Relaxed structures: Au(111) on Al2O3(100) (β-gallia structure)

The metal film is strained to fit the substrate, and the learned potential PET-MAD placed it. DFT then relaxed the substrate's upper half and the film's two nearest planes, with the rest of the film rigid.

The substrate's slab alone (40 Al and 60 O atoms), relaxed in r2SCAN+rVV10:
100
Lattice="0 5.6114 0 -14.5241 0 0 0 0 31.3941" pbc="T T F"
O -11.619 0.238 5.529
O -8.714 0.238 5.529
O -5.81 0.238 5.529
O -2.905 0.238 5.529
O 0 0.238 5.529
O -11.619 2.686 5.5
O -8.714 2.686 5.5
O -5.81 2.686 5.5
O -2.905 2.686 5.5
O 0 2.686 5.5
Al -13.072 1.467 5.748
Al -10.167 1.467 5.748
Al -7.262 1.467 5.748
Al -4.357 1.467 5.748
Al -1.452 1.467 5.748
Al -11.62 4.261 6.349
Al -8.715 4.261 6.349
Al -5.81 4.261 6.349
Al -2.905 4.261 6.349
Al 0 4.261 6.349
O -13.072 4.24 7.364
O -10.167 4.24 7.364
O -7.262 4.24 7.364
O -4.357 4.24 7.364
O -1.453 4.24 7.364
O -13.072 1.496 7.562
O -10.167 1.496 7.562
O -7.262 1.496 7.562
O -4.357 1.496 7.562
O -1.453 1.496 7.562
Al -11.62 1.459 8.522
Al -8.715 1.459 8.522
Al -5.81 1.459 8.522
Al -2.905 1.459 8.522
Al 0 1.459 8.522
Al -13.072 4.338 9.262
Al -10.167 4.338 9.262
Al -7.262 4.338 9.262
Al -4.357 4.338 9.262
Al -1.452 4.338 9.262
O -11.619 5.516 9.298
O -8.714 5.516 9.298
O -5.81 5.516 9.298
O -2.905 5.516 9.298
O 0 5.516 9.298
O -11.619 2.982 9.437
O -8.714 2.982 9.437
O -5.81 2.982 9.437
O -2.905 2.982 9.437
O 0 2.982 9.437
O -13.072 4.164 11.191
O -10.167 4.164 11.191
O -7.262 4.164 11.191
O -4.357 4.164 11.191
O -1.453 4.164 11.191
O -13.072 1.654 11.305
O -10.167 1.654 11.305
O -7.263 1.654 11.305
O -4.358 1.654 11.305
O -1.453 1.654 11.305
Al -11.62 2.824 11.384
Al -8.715 2.824 11.384
Al -5.81 2.824 11.384
Al -2.905 2.824 11.384
Al -0.001 2.824 11.384
Al -13.071 0.095 12.082
Al -10.166 0.095 12.082
Al -7.262 0.095 12.082
Al -4.357 0.095 12.082
Al -1.452 0.095 12.082
O -11.619 0.058 13.048
O -8.714 0.058 13.048
O -5.809 0.058 13.048
O -2.904 0.058 13.048
O 0 0.058 13.048
O -11.62 2.916 13.268
O -8.715 2.916 13.268
O -5.81 2.916 13.268
O -2.905 2.916 13.268
O -0.001 2.916 13.268
Al -13.072 2.897 14.28
Al -10.167 2.897 14.28
Al -7.263 2.897 14.28
Al -4.358 2.897 14.28
Al -1.453 2.897 14.28
Al -11.62 0.082 14.864
Al -8.715 0.082 14.864
Al -5.81 0.082 14.864
Al -2.905 0.082 14.864
Al 0 0.082 14.864
O -13.072 1.308 15.093
O -10.167 1.308 15.093
O -7.262 1.308 15.093
O -4.357 1.308 15.093
O -1.453 1.308 15.093
O -13.072 4.475 15.118
O -10.167 4.475 15.118
O -7.262 4.475 15.118
O -4.357 4.475 15.118
O -1.453 4.475 15.118

The strained film alone (48 Au atoms), relaxed in r2SCAN+rVV10:
48
Lattice="0 5.6114 0 -14.5241 0 0 0 0 31.3941" pbc="T T F"
Au -13.524 0.639 17.076
Au -8.683 0.639 17.076
Au -3.841 0.639 17.076
Au -11.103 2.042 17.076
Au -6.262 2.042 17.076
Au -1.421 2.042 17.076
Au -13.524 3.445 17.076
Au -8.683 3.445 17.076
Au -3.841 3.444 17.076
Au -11.103 4.847 17.076
Au -6.262 4.847 17.076
Au -1.421 4.847 17.076
Au -11.911 0.635 19.643
Au -7.069 0.635 19.643
Au -2.228 0.635 19.643
Au -14.331 2.038 19.643
Au -9.49 2.038 19.643
Au -4.649 2.038 19.643
Au -11.911 3.441 19.643
Au -7.069 3.441 19.643
Au -2.228 3.441 19.643
Au -14.331 4.843 19.643
Au -9.49 4.843 19.643
Au -4.649 4.843 19.643
Au -10.285 0.635 22.125
Au -5.444 0.635 22.125
Au -0.602 0.635 22.125
Au -12.706 2.038 22.125
Au -7.864 2.038 22.125
Au -3.023 2.038 22.125
Au -10.285 3.441 22.125
Au -5.444 3.441 22.125
Au -0.602 3.441 22.125
Au -12.706 4.844 22.125
Au -7.864 4.844 22.125
Au -3.023 4.844 22.125
Au -13.512 0.635 24.493
Au -8.671 0.635 24.493
Au -3.83 0.635 24.493
Au -11.092 2.038 24.493
Au -6.25 2.038 24.493
Au -1.409 2.038 24.493
Au -13.512 3.441 24.493
Au -8.671 3.441 24.493
Au -3.83 3.441 24.493
Au -11.092 4.844 24.493
Au -6.25 4.844 24.493
Au -1.409 4.844 24.493
